Relaxed surfaces of LuCoGa (Pnma)

Miller indices refer to the conventional cell with roughly a = 7.0 Å, b = 4.3 Å, c = 6.8 Å. A slab's termination, or an adsorbate's site, needn't be the most stable one. Unless it was free, the lattice is the bulk crystal's, which may come from another functional.

A (101) slab (12 Co, 12 Ga and 12 Lu atoms, net moment 1.1 μB), relaxed in r2SCAN:
36
Lattice="4.3259 0 0 0 9.7314 0 0 0 28.087" pbc="T T F"
Lu 3.244 8.093 7.744
Lu 1.081 3.126 7.798
Ga 3.244 5.164 7.773
Co 1.081 0.188 8.216
Ga 3.244 1.235 8.542
Co 1.081 5.839 8.666
Co 3.244 3.484 9.546
Ga 1.081 8.037 9.701
Co 3.244 9.083 10.301
Ga 1.081 4.206 10.58
Lu 3.244 6.223 10.62
Lu 1.081 1.201 10.688
Lu 3.244 3.27 12.476
Ga 3.244 0.247 12.575
Lu 1.081 7.948 12.682
Co 1.081 5.074 12.908
Co 1.081 0.874 13.603
Ga 3.244 6.074 13.594
Ga 1.081 3.163 14.493
Co 3.244 8.362 14.484
Co 3.244 4.162 15.179
Lu 3.244 1.288 15.405
Ga 1.081 8.989 15.512
Lu 1.081 5.966 15.611
Lu 3.244 8.035 17.399
Lu 1.081 3.014 17.467
Ga 3.244 5.031 17.507
Co 1.081 0.153 17.786
Ga 3.244 1.2 18.386
Co 1.081 5.752 18.541
Co 3.244 3.397 19.421
Ga 1.081 8.001 19.545
Co 3.244 9.049 19.871
Lu 1.081 1.143 20.343
Ga 1.081 4.072 20.314
Lu 3.244 6.11 20.289

A (201) slab (16 Co, 16 Ga and 16 Lu atoms, net moment 1.1 μB), relaxed in r2SCAN:
48
Lattice="4.3259 0 0 0 15.2688 0 0 0 27.6304" pbc="T T F"
Ga 3.244 2.962 7.687
Lu 1.081 0.947 8.41
Co 1.081 3.708 8.472
Ga 1.081 6.132 8.497
Lu 1.081 9.004 8.717
Co 3.244 7.249 8.98
Co 1.081 13.548 9.644
Ga 3.244 14.678 9.693
Lu 3.244 11.704 9.782
Co 3.244 1.848 9.91
Lu 3.244 4.724 10.071
Ga 1.081 2.809 10.725
Ga 3.244 8.9 10.725
Co 1.081 9.836 11.376
Lu 1.081 7.006 11.451
Ga 1.081 12.244 11.682
Lu 1.081 15.257 11.744
Co 3.244 13.407 11.927
Co 1.081 4.379 12.607
Lu 3.244 2.508 12.77
Ga 3.244 5.526 12.926
Co 3.244 7.982 13.039
Lu 3.244 10.792 13.083
Ga 1.081 8.913 13.794
Ga 3.244 14.949 13.837
Lu 1.081 13.07 14.548
Co 1.081 0.612 14.592
Ga 1.081 3.068 14.705
Lu 1.081 6.085 14.86
Co 3.244 4.214 15.024
Co 1.081 10.455 15.704
Lu 3.244 8.605 15.886
Ga 3.244 11.618 15.948
Lu 3.244 1.588 16.18
Co 3.244 14.026 16.254
Ga 3.244 5.784 16.906
Ga 1.081 14.962 16.906
Lu 1.081 3.869 17.559
Co 1.081 6.745 17.72
Lu 1.081 12.158 17.848
Ga 1.081 9.184 17.937
Co 3.244 10.314 17.986
Co 1.081 1.344 18.651
Lu 3.244 14.858 18.913
Ga 3.244 2.461 19.133
Co 3.244 4.886 19.159
Lu 3.244 7.647 19.22
Ga 1.081 5.631 19.943

A (211) slab (20 Co, 20 Ga and 20 Lu atoms, net moment 0.2 μB), relaxed in r2SCAN:
60
Lattice="8.0535 0 0 -3.4063 10.0901 0 0 0 27.1556" pbc="T T F"
Ga -0.106 4.962 7.985
Co 1.504 0.07 8.173
Ga 3.945 5.335 8.411
Lu 1.715 7.305 8.361
Lu 3.389 2.398 8.503
Lu -0.142 2.072 8.621
Ga 3.997 9.166 8.607
Co 5.524 0.531 8.663
Co 5.851 4.008 8.761
Lu -1.811 7.204 8.767
Ga 0.064 9.556 9.191
Co 1.821 4.702 9.41
Co 3.824 7.174 10.065
Ga 5.697 2.208 10.44
Ga 1.673 2.729 10.93
Lu -0.632 4.67 10.895
Co 3.551 1.155 11.031
Co -0.2 8.014 11.045
Lu -2.336 9.9 10.966
Lu 2.323 9.396 11.133
Ga 1.7 6.465 11.175
Lu 4.013 4.528 11.268
Ga 5.691 6.994 11.692
Co -0.433 2.044 11.984
Co 1.542 4.507 12.696
Ga -0.014 9.647 12.93
Ga 7.436 0.06 13.447
Lu 5.109 1.989 13.37
Co 5.563 5.382 13.579
Lu -0.005 6.769 13.6
Lu 3.412 7.201 13.556
Co -2.156 8.588 13.577
Ga -0.624 3.82 13.709
Lu 1.703 1.891 13.786
Ga 3.42 4.324 14.226
Co 1.865 9.464 14.459
Co 7.245 1.837 15.172
Ga -2.285 6.976 15.463
Lu -0.606 9.442 15.888
Lu 1.083 4.574 16.022
Ga 1.706 7.506 15.981
Co 3.261 2.725 16.124
Co 3.606 5.956 16.111
Ga 5.14 1.152 16.226
Lu 5.742 4.07 16.19
Lu 4.038 9.301 16.261
Ga 1.116 1.672 16.716
Co -0.418 6.796 17.091
Co 1.585 9.269 17.745
Ga 3.342 4.415 17.964
Lu 5.217 6.767 18.389
Co -2.445 9.962 18.395
Lu 6.955 1.808 18.534
Co 1.288 3.349 18.493
Ga -0.59 4.804 18.549
Lu 3.423 1.483 18.652
Ga -0.538 8.635 18.745
Lu 1.691 6.665 18.795
Co 5.308 3.811 18.983
Ga 3.512 9.009 19.171

A (102) slab (16 Co, 16 Ga and 16 Lu atoms, net moment 1.3 μB), relaxed in r2SCAN with the first 17 atoms held:
48
Lattice="4.3259 0 0 0 15.5037 0 0 0 28.6312" pbc="T T F"
Lu 3.244 0.542 12.092
Co 1.081 13.413 12.415
Co 3.244 11.02 12.522
Lu 1.081 8.387 12.846
Co 1.081 2.112 13.086
Lu 1.081 4.941 13.726
Ga 1.081 11.283 13.7
Ga 3.244 2.878 14.019
Ga 1.081 15.292 13.972
Ga 3.244 6.886 14.29
Lu 3.244 13.229 14.264
Co 3.244 0.553 14.905
Lu 3.244 9.782 15.145
Co 1.081 7.15 15.468
Co 3.244 4.756 15.576
Lu 1.081 2.124 15.899
Co 1.081 11.352 16.139
Lu 1.081 1.938 7.746
Ga 3.244 3.827 8.235
Lu 3.244 6.657 9.14
Co 1.081 4.175 9.309
Co 3.244 1.634 9.408
Lu 1.081 14.778 9.903
Co 1.081 8.234 10.182
Ga 1.081 2.059 10.641
Lu 1.081 11.145 10.736
Ga 3.244 9.119 10.878
Ga 1.081 5.971 10.959
Ga 3.244 13.153 11.187
Lu 3.244 3.951 11.256
Co 3.244 6.746 11.857
Lu 1.081 14.16 16.714
Ga 1.081 5.036 16.793
Ga 3.244 12.169 17.023
Ga 1.081 9.011 17.095
Ga 3.244 0.558 17.357
Lu 3.244 6.993 17.363
Co 3.244 9.911 17.793
Lu 3.244 3.425 18.162
Co 1.081 0.855 18.548
Co 3.244 13.931 18.677
Lu 1.081 11.45 18.85
Co 1.081 4.972 19.235
Ga 1.081 14.251 19.746
Ga 3.244 5.759 19.993
Ga 1.081 2.714 20.178
Lu 3.244 0.73 20.326
Co 3.244 3.558 20.729
